Relaxed surfaces of MgGaAu2 (P63/mmc)

Miller indices refer to the conventional cell with roughly a = 4.4 Å, c = 8.5 Å. A slab's termination, or an adsorbate's site, needn't be the most stable one. Unless it was free, the lattice is the bulk crystal's, which may come from another functional.

A (10-12) slab (12 Au, 6 Ga and 6 Mg atoms), relaxed in RPBE with the first 8 atoms held:
24
Lattice="4.4863 0 0 0 11.7824 0 0 0 22.1536" pbc="T T F"
Au 2.243 10.234 10.081
Au 0 0.519 10.171
Au 0 5.556 11.145
Mg 2.243 7.468 11.099
Ga 2.243 4.096 11.586
Ga 0 9.987 11.586
Au 0 2.635 12.028
Mg 2.243 0.723 12.073
Ga 2.243 10.858 7.127
Au 0 0.317 7.343
Au 2.243 7.876 8.229
Au 2.243 1.831 8.464
Ga 0 6.432 8.469
Mg 0 9.515 8.496
Au 2.243 4.947 8.922
Mg 0 3.26 9.141
Au 0 7.669 13.201
Au 2.243 9.665 13.168
Mg 0 4.906 13.941
Au 2.243 3.278 14.278
Ga 2.243 6.931 14.339
Mg 0 10.507 14.54
Au 2.243 0.348 14.824
Ga 0 1.834 14.785

A (10-12) slab (12 Au, 6 Ga and 6 Mg atoms), relaxed in RPBE with the first 14 atoms held:
24
Lattice="4.4863 0 0 0 11.7824 0 0 0 22.1536" pbc="T T F"
Ga 2.243 10.858 5.877
Au 0 0.317 6.093
Au 2.243 7.876 6.979
Au 2.243 1.831 7.214
Ga 0 6.432 7.219
Mg 0 9.515 7.246
Au 2.243 4.947 7.672
Mg 0 3.26 7.891
Au 2.243 10.234 8.831
Au 0 0.519 8.921
Mg 2.243 7.468 9.849
Au 0 5.556 9.895
Ga 2.243 4.096 10.336
Ga 0 9.987 10.336
Mg 2.243 0.803 10.652
Au 0 2.644 10.795
Au 0 7.683 11.95
Au 2.243 9.679 11.904
Mg 0 4.933 12.701
Au 2.243 3.312 13.041
Ga 2.243 6.952 13.094
Mg 0 10.534 13.269
Au 2.243 0.376 13.471
Ga 0 1.85 13.521

A (10-12) slab (12 Au, 6 Ga and 6 Mg atoms), relaxed in RPBE with the first 14 atoms held:
24
Lattice="4.4863 0 0 0 11.7824 0 0 0 22.1536" pbc="T T F"
Au 2.243 0.348 6.079
Ga 0 1.834 6.119
Mg 0 10.507 6.363
Au 2.243 3.278 6.626
Ga 2.243 6.931 6.564
Mg 0 4.906 6.962
Au 0 7.669 7.702
Au 2.243 9.665 7.735
Mg 2.243 0.723 8.831
Au 0 2.635 8.876
Ga 2.243 4.096 9.317
Ga 0 9.987 9.317
Au 0 5.556 9.759
Mg 2.243 7.468 9.804
Au 0 0.486 10.66
Au 2.243 10.227 10.799
Mg 0 3.247 11.754
Au 2.243 4.934 11.984
Au 2.243 1.807 12.394
Ga 0 6.419 12.432
Mg 0 9.497 12.39
Au 2.243 7.867 12.67
Au 0 0.309 13.505
Ga 2.243 10.854 13.735

A (10-12) slab with Cl added as an adsorbate (24 Au, 1 Cl, 12 Ga and 12 Mg atoms), relaxed in RPBE with the first 28 atoms held:
49
Lattice="8.9726 0 0 0 11.7824 0 0 0 22.1536" pbc="T T F"
Ga 2.243 10.858 5.877
Ga 6.729 10.858 5.877
Au 0 0.317 6.093
Au 4.486 0.317 6.093
Au 2.243 7.876 6.979
Au 6.729 7.876 6.979
Au 2.243 1.831 7.214
Au 6.729 1.831 7.214
Ga 0 6.432 7.219
Ga 4.486 6.432 7.219
Mg 0 9.515 7.246
Mg 4.486 9.515 7.246
Au 2.243 4.947 7.672
Au 6.729 4.947 7.672
Mg 0 3.26 7.891
Mg 4.486 3.26 7.891
Au 2.243 10.234 8.831
Au 6.729 10.234 8.831
Au 0 0.519 8.921
Au 4.486 0.519 8.921
Mg 2.243 7.468 9.849
Mg 6.729 7.468 9.849
Au 0 5.556 9.895
Au 4.486 5.556 9.895
Ga 2.243 4.096 10.336
Ga 6.729 4.096 10.336
Ga 0 9.987 10.336
Ga 4.486 9.987 10.336
Mg 2.24 0.807 10.614
Mg 6.732 0.803 10.618
Au -0.001 2.639 10.816
Au 4.488 2.628 10.83
Au 0 7.643 11.837
Au 4.49 7.66 11.912
Au 2.208 9.644 11.909
Au 6.768 9.642 11.915
Mg 0.01 4.909 12.735
Mg 4.481 4.912 12.727
Au 2.245 3.226 12.951
Au 6.732 3.233 12.951
Ga 2.227 7.017 13.111
Ga 6.748 6.989 13.099
Mg 4.488 10.42 13.289
Au 2.245 0.305 13.369
Au 6.736 0.304 13.372
Ga 0.002 1.757 13.491
Ga 4.491 1.805 13.552
Mg 0.003 10.181 13.687
Cl 0.039 9.324 15.796

A (10-12) slab with Cl added as an adsorbate (24 Au, 1 Cl, 12 Ga and 12 Mg atoms), relaxed in RPBE with the first 28 atoms held:
49
Lattice="8.9726 0 0 0 11.7824 0 0 0 22.1536" pbc="T T F"
Ga 2.243 10.858 5.877
Ga 6.729 10.858 5.877
Au 0 0.317 6.093
Au 4.486 0.317 6.093
Au 2.243 7.876 6.979
Au 6.729 7.876 6.979
Au 2.243 1.831 7.214
Au 6.729 1.831 7.214
Ga 0 6.432 7.219
Ga 4.486 6.432 7.219
Mg 0 9.515 7.246
Mg 4.486 9.515 7.246
Au 2.243 4.947 7.672
Au 6.729 4.947 7.672
Mg 0 3.26 7.891
Mg 4.486 3.26 7.891
Au 2.243 10.234 8.831
Au 6.729 10.234 8.831
Au 0 0.519 8.921
Au 4.486 0.519 8.921
Mg 2.243 7.468 9.849
Mg 6.729 7.468 9.849
Au 0 5.556 9.895
Au 4.486 5.556 9.895
Ga 2.243 4.096 10.336
Ga 6.729 4.096 10.336
Ga 0 9.987 10.336
Ga 4.486 9.987 10.336
Mg 6.729 0.866 10.549
Mg 2.243 0.78 10.69
Au 0.042 2.641 10.834
Au 4.444 2.641 10.834
Au 6.729 9.622 11.718
Au 2.243 9.679 11.942
Au 0.093 7.635 12.019
Au 4.394 7.635 12.019
Mg 4.821 4.943 12.738
Mg 8.638 4.943 12.738
Ga 2.243 6.355 12.831
Au 6.729 3.053 12.961
Au 2.243 3.59 13.058
Au 6.729 0.258 13.259
Ga 6.729 7.365 13.297
Au 2.243 0.247 13.514
Ga 0.097 1.766 13.479
Ga 4.389 1.766 13.479
Mg 4.616 10.211 13.479
Mg 8.842 10.211 13.479
Cl 6.729 8.986 15.266

A (10-12) slab (24 Au, 12 Ga and 12 Mg atoms), relaxed in RPBE with the first 28 atoms held:
48
Lattice="8.9726 0 0 0 11.7824 0 0 0 22.1536" pbc="T T F"
Ga 2.243 10.858 5.877
Ga 6.729 10.858 5.877
Au 0 0.317 6.093
Au 4.486 0.317 6.093
Au 2.243 7.876 6.979
Au 6.729 7.876 6.979
Au 2.243 1.831 7.214
Au 6.729 1.831 7.214
Ga 0 6.432 7.219
Ga 4.486 6.432 7.219
Mg 0 9.515 7.246
Mg 4.486 9.515 7.246
Au 2.243 4.947 7.672
Au 6.729 4.947 7.672
Mg 0 3.26 7.891
Mg 4.486 3.26 7.891
Au 2.243 10.234 8.831
Au 6.729 10.234 8.831
Au 0 0.519 8.921
Au 4.486 0.519 8.921
Mg 2.243 7.468 9.849
Mg 6.729 7.468 9.849
Au 0 5.556 9.895
Au 4.486 5.556 9.895
Ga 2.243 4.096 10.336
Ga 6.729 4.096 10.336
Ga 0 9.987 10.336
Ga 4.486 9.987 10.336
Mg 2.243 0.793 10.652
Mg 6.729 0.792 10.653
Au 0 2.622 10.821
Au 4.487 2.622 10.821
Au 4.489 7.658 11.898
Au 8.971 7.658 11.903
Au 2.244 9.648 11.939
Au 6.729 9.65 11.937
Mg 0.005 4.924 12.723
Mg 4.481 4.922 12.716
Au 2.243 3.264 12.97
Au 6.729 3.273 12.972
Ga 2.245 7.003 13.11
Ga 6.728 6.99 13.109
Mg -0.001 10.511 13.272
Mg 4.487 10.52 13.268
Au 2.241 0.356 13.457
Au 6.732 0.358 13.457
Ga 4.487 1.846 13.548
Ga 8.972 1.846 13.547
